Relaxed structures: Bi(0001) on Ta-ended TaN(0001) (tungsten carbide structure)

The metal film is strained to fit the substrate, and the learned potential PET-MAD placed it. DFT then relaxed the substrate's upper half and the film's two nearest planes, with the rest of the film rigid.

The substrate's slab alone (48 N and 48 Ta atoms), relaxed in r2SCAN+rVV10:
96
Lattice="-5.8596 -10.1492 0 11.7193 0 0 0 0 30.2993" pbc="T T F"
N -4.394 -9.303 5.5
N -1.464 -9.303 5.5
N 1.466 -9.303 5.5
N 4.396 -9.303 5.5
N -2.929 -6.766 5.5
N 0.001 -6.766 5.5
N 2.931 -6.766 5.5
N 5.861 -6.766 5.5
N -1.464 -4.228 5.5
N 1.466 -4.228 5.5
N 4.396 -4.228 5.5
N 7.325 -4.228 5.5
N 0.001 -1.691 5.5
N 2.931 -1.691 5.5
N 5.861 -1.691 5.5
N 8.79 -1.691 5.5
Ta -4.394 -7.612 6.539
Ta -1.465 -7.612 6.539
Ta 1.465 -7.612 6.539
Ta 4.395 -7.612 6.539
Ta -2.93 -5.075 6.539
Ta 0 -5.075 6.539
Ta 2.93 -5.075 6.539
Ta 5.86 -5.075 6.539
Ta -1.465 -2.537 6.539
Ta 1.465 -2.537 6.539
Ta 4.395 -2.537 6.539
Ta 7.325 -2.537 6.539
Ta 0 0 6.539
Ta 2.93 0 6.539
Ta 5.86 0 6.539
Ta 8.79 0 6.539
N -4.395 -9.303 8.089
N -1.465 -9.303 8.089
N 1.465 -9.303 8.089
N 4.395 -9.303 8.089
N -2.93 -6.766 8.089
N 0 -6.766 8.089
N 2.93 -6.766 8.089
N 5.86 -6.766 8.089
N -1.465 -4.229 8.089
N 1.465 -4.229 8.089
N 4.395 -4.229 8.089
N 7.325 -4.229 8.089
N 0 -1.692 8.089
N 2.93 -1.692 8.089
N 5.86 -1.692 8.089
N 8.789 -1.692 8.089
Ta -4.395 -7.612 9.496
Ta -1.465 -7.612 9.496
Ta 1.465 -7.612 9.496
Ta 4.394 -7.612 9.496
Ta -2.93 -5.075 9.496
Ta 0 -5.075 9.496
Ta 2.93 -5.075 9.496
Ta 5.859 -5.075 9.496
Ta -1.465 -2.538 9.496
Ta 1.465 -2.538 9.496
Ta 4.394 -2.538 9.496
Ta 7.324 -2.538 9.496
Ta 0 0 9.496
Ta 2.929 0 9.496
Ta 5.859 0 9.496
Ta 8.789 0 9.496
N -4.395 -9.304 10.913
N -1.465 -9.304 10.913
N 1.465 -9.304 10.913
N 4.395 -9.304 10.913
N -2.93 -6.766 10.913
N 0 -6.766 10.913
N 2.93 -6.766 10.913
N 5.859 -6.766 10.913
N -1.465 -4.229 10.913
N 1.465 -4.229 10.913
N 4.395 -4.229 10.913
N 7.324 -4.229 10.913
N 0 -1.692 10.913
N 2.93 -1.692 10.913
N 5.859 -1.692 10.913
N 8.789 -1.692 10.913
Ta -1.468 -7.615 12.368
Ta 1.461 -7.615 12.368
Ta 4.391 -7.615 12.368
Ta 7.321 -7.615 12.368
Ta -0.003 -5.078 12.368
Ta 2.926 -5.078 12.368
Ta 5.856 -5.078 12.368
Ta 8.786 -5.078 12.368
Ta 1.462 -2.54 12.368
Ta 4.391 -2.54 12.368
Ta 7.321 -2.54 12.368
Ta 10.251 -2.54 12.368
Ta 2.926 -0.003 12.368
Ta 5.856 -0.003 12.368
Ta 8.786 -0.003 12.368
Ta 11.716 -0.003 12.368

The strained film alone (42 Bi atoms), relaxed in r2SCAN+rVV10:
42
Lattice="-5.8596 -10.1492 0 11.7193 0 0 0 0 30.2993" pbc="T T F"
Bi 3.299 -10.082 14.46
Bi -4.234 -8.632 14.46
Bi -0.049 -7.182 14.46
Bi 4.137 -5.732 14.46
Bi 8.322 -4.282 14.46
Bi 0.788 -2.832 14.46
Bi 4.974 -1.382 14.46
Bi 0.788 -9.598 16.109
Bi 4.974 -8.148 16.109
Bi -2.56 -6.698 16.109
Bi 1.626 -5.248 16.109
Bi 5.811 -3.798 16.109
Bi 9.996 -2.349 16.109
Bi 2.463 -0.899 16.109
Bi -1.721 -9.115 18.687
Bi 2.465 -7.665 18.687
Bi 6.65 -6.215 18.687
Bi -0.884 -4.766 18.687
Bi 3.302 -3.316 18.687
Bi 7.487 -1.866 18.687
Bi -0.046 -0.416 18.687
Bi 3.302 -10.082 20.3
Bi -4.232 -8.632 20.3
Bi -0.046 -7.182 20.3
Bi 4.139 -5.732 20.3
Bi 8.325 -4.282 20.3
Bi 0.791 -2.832 20.3
Bi 4.976 -1.383 20.3
Bi 0.791 -9.598 22.698
Bi 4.976 -8.149 22.698
Bi -2.558 -6.699 22.698
Bi 1.628 -5.249 22.698
Bi 5.813 -3.799 22.698
Bi 9.999 -2.349 22.698
Bi 2.465 -0.899 22.698
Bi -1.721 -9.115 24.311
Bi 2.465 -7.665 24.311
Bi 6.65 -6.215 24.311
Bi -0.884 -4.766 24.311
Bi 3.302 -3.316 24.311
Bi 7.487 -1.866 24.311
Bi -0.046 -0.416 24.311
